Relaxed surfaces of Ge3TaSi2Na3O14 (P1)

Miller indices refer to the conventional cell with roughly a = 6.5 Å, b = 8.6 Å, c = 5.3 Å, alpha = 92.7°, beta = 94.2°, gamma = 71.4°. A slab's termination, or an adsorbate's site, needn't be the most stable one. Unless it was free, the lattice is the bulk crystal's, which may come from another functional.

A (010) slab (6 Ge, 6 Na, 28 O, 4 Si and 2 Ta atoms), relaxed in r2SCAN with the first 23 atoms held:
46
Lattice="5.2996 0 0 -0.2967 6.5586 0 0 0 31.0034" pbc="T T F"
O 1.022 5.082 11.952
Na 1.309 2.622 12.324
Ge 4.079 0.811 12.726
O 3.795 2.574 12.729
O 0.372 0.665 13.435
O 2.855 0.096 13.698
Ge 1.035 5.582 13.754
O 4.699 4.724 14.049
Si 3.63 3.533 14.072
O 2.055 3.998 14.106
O 3.864 2.526 15.344
Na 1.209 1.956 15.376
O 1.021 6.061 15.627
Na 3.86 6.451 15.71
O 2.887 4.608 16.881
Si 1.339 5.099 16.893
O 0.315 3.859 16.956
Ta 3.912 2.977 17.33
O 2.298 1.906 17.46
O 4.936 1.292 17.554
O 1.149 5.925 18.298
Ge 1.12 1.097 18.449
O 3.952 3.315 19.207
O 1.118 3.261 7.419
Na 4.128 3.42 7.563
O 2.909 1.575 8.524
O 0.279 1.027 8.638
Si 1.393 2.244 8.568
Ta 4.006 0.138 9.278
O 2.155 5.588 9.304
O 4.723 5.015 9.422
O 1.286 2.983 10.09
Ge 0.961 4.725 10.235
O 4.067 0.585 11.025
O 1.435 1.26 20.09
Na 1.426 5.49 20.611
Ge 4.046 3.756 20.956
O 3.819 5.527 21.033
O 0.405 3.514 21.443
Ge 1.371 1.916 21.721
O 2.778 3.048 21.898
O 5.164 1.12 22.309
O 2.439 0.508 22.399
Si 3.725 6.498 22.456
O 3.975 5.618 23.731
Na 0.97 5.651 23.911

A (11-1) slab (9 Ge, 9 Na, 42 O, 6 Si and 3 Ta atoms), relaxed in r2SCAN with the first 28 atoms held:
69
Lattice="8.2489 0 0 -2.8372 8.5204 0 0 0 27.0433" pbc="T T F"
Na 0.238 5.554 11.249
O -1.817 6.775 11.251
Ge 0.921 2.516 11.494
Ge 2.568 8.483 11.505
O 5.442 4.029 11.751
Na 3.305 5.407 11.937
O 0.638 0.944 12.163
O 3.926 7.658 12.211
Na 3.895 2.387 12.483
O 1.771 3.577 12.595
O 4.227 0.185 12.804
Ta -2.493 7.712 12.856
Si 6.028 4.427 13.233
O -0.626 4.441 13.362
O 1.42 6.09 13.377
O 5.368 5.872 13.64
O -0.759 7.583 13.747
Si 0.848 7.54 13.824
Ge 1.048 4.377 14.193
O 5.365 3.338 14.294
O 5.037 8.443 14.555
O 2.824 4.481 14.747
O 0.642 2.73 14.98
Na 3.452 6.737 15.293
O 1.397 7.958 15.295
Ge 0.371 1.146 15.549
Ge 4.135 3.7 15.538
O 0.407 5.213 15.795
O 2.122 6.157 7.311
Na 0.123 5.108 7.493
Na 1.389 1.015 7.632
O 1.151 3.245 8.018
O 3.489 2.169 8.224
O 5.643 0.094 8.283
O 5.916 3.011 8.723
Ta 2.927 6.651 8.794
O -0.966 7.796 8.796
Ge 4.972 1.541 8.872
Si 2.404 3.239 8.96
O 4.814 6.787 9.053
O -1.314 5.272 9.368
O 2.964 4.712 9.476
Si -1.88 6.822 9.592
Ge 6.344 3.837 10.181
O 2.215 2.335 10.339
O 1.97 7.152 10.458
O 5.236 1.477 10.678
O -0.394 3.249 10.722
Na -1.645 6.423 15.994
O 1.764 0.24 16.162
O 3.48 2.368 16.478
O 5.04 4.833 16.515
O 7.434 1.38 16.806
Ta 3.461 0.006 17.089
Si 1.161 5.33 17.23
O 2.705 5.76 17.333
O 4.637 7.366 17.524
O 5.211 0.306 17.66
O 0.355 6.741 17.755
Si 6.863 0.325 17.933
O 1.129 3.827 17.966
Ge 2.642 2.859 18.087
Ge 4.4 5.536 18.093
O 2.606 1.153 18.515
O 3.836 3.827 18.854
O 5.675 5.589 19.233
Na 6.223 3.172 19.281
O 7.182 0.839 19.384
Na -2.212 7.793 19.639

A (120) slab (9 Ge, 9 Na, 42 O, 6 Si and 3 Ta atoms), relaxed in r2SCAN with the first 23 atoms held:
69
Lattice="5.2996 0 0 -0.479 13.1248 0 0 0 26.6713" pbc="T T F"
O 3.473 5.786 11.536
Si 3.334 1.161 11.742
Na 0.433 12.239 11.779
O 1.759 1.503 12.057
O 3.088 12.705 12.109
O 4.402 2.107 12.466
O 0.67 8.394 12.452
Ge 0.738 2.961 12.77
Ge 3.486 5 13.079
O 4.16 10.363 13.069
O 2.262 3.835 13.394
O 1.522 10.902 13.378
O 5.079 4.444 13.543
Ge 0.344 9.653 13.648
Na 0.716 6.667 13.894
Ta 3.137 11.82 13.944
O 3.202 6.378 14.18
O -0.46 12.744 14.201
O 0.724 2.169 14.533
O 2.591 0.251 14.609
Na 3.563 2.423 14.841
Si 1.042 0.628 14.924
O 0.428 8.823 15.135
O 3.024 0.318 7.298
Na 0.827 0.946 7.337
Na 0.724 6.909 7.853
O 1.275 9.58 8.06
O 3.049 7.513 8.169
O 1.002 2.771 8.405
O 3.973 9.966 8.514
Si 2.705 9.038 8.656
O 4.656 5.049 8.95
Ge 2.938 13.009 8.862
Ge 0.285 10.874 8.961
O 4.692 12.406 8.972
O 1.904 5.4 9.285
Ge 0.803 3.966 9.513
O 1.844 11.728 9.552
Ta 3.519 6.25 9.688
O 3.538 1.147 10.116
O -0.212 7.534 10.07
O 2.261 8.61 10.284
O 0.153 10.147 10.639
Si 0.679 8.621 10.822
Na 3.188 10.652 11.021
O 0.694 3.961 11.238
Na 0.845 4.065 15.577
O 3.225 11.006 15.651
Si 3.221 6.28 15.801
O 3.703 4.689 16.083
O 1.638 6.173 16.365
O 4.186 7.281 16.545
O 0.877 0.496 16.553
Ge 0.332 8.613 16.938
O 2.038 9.05 17.22
Ge 3.019 10.528 17.313
O 1.994 3.013 17.483
O 4.61 2.444 17.598
Ta 3.606 3.981 17.823
O 4.625 9.785 17.77
Ge 0.894 1.61 17.911
Si 1.149 5.993 18.003
O -0.026 4.927 18.256
O 0.608 7.446 18.416
O 2.615 11.582 18.542
O 2.552 5.49 18.687
Na 3.448 7.829 18.779
Na 0.427 11.908 18.987
O 1.048 0.981 19.43
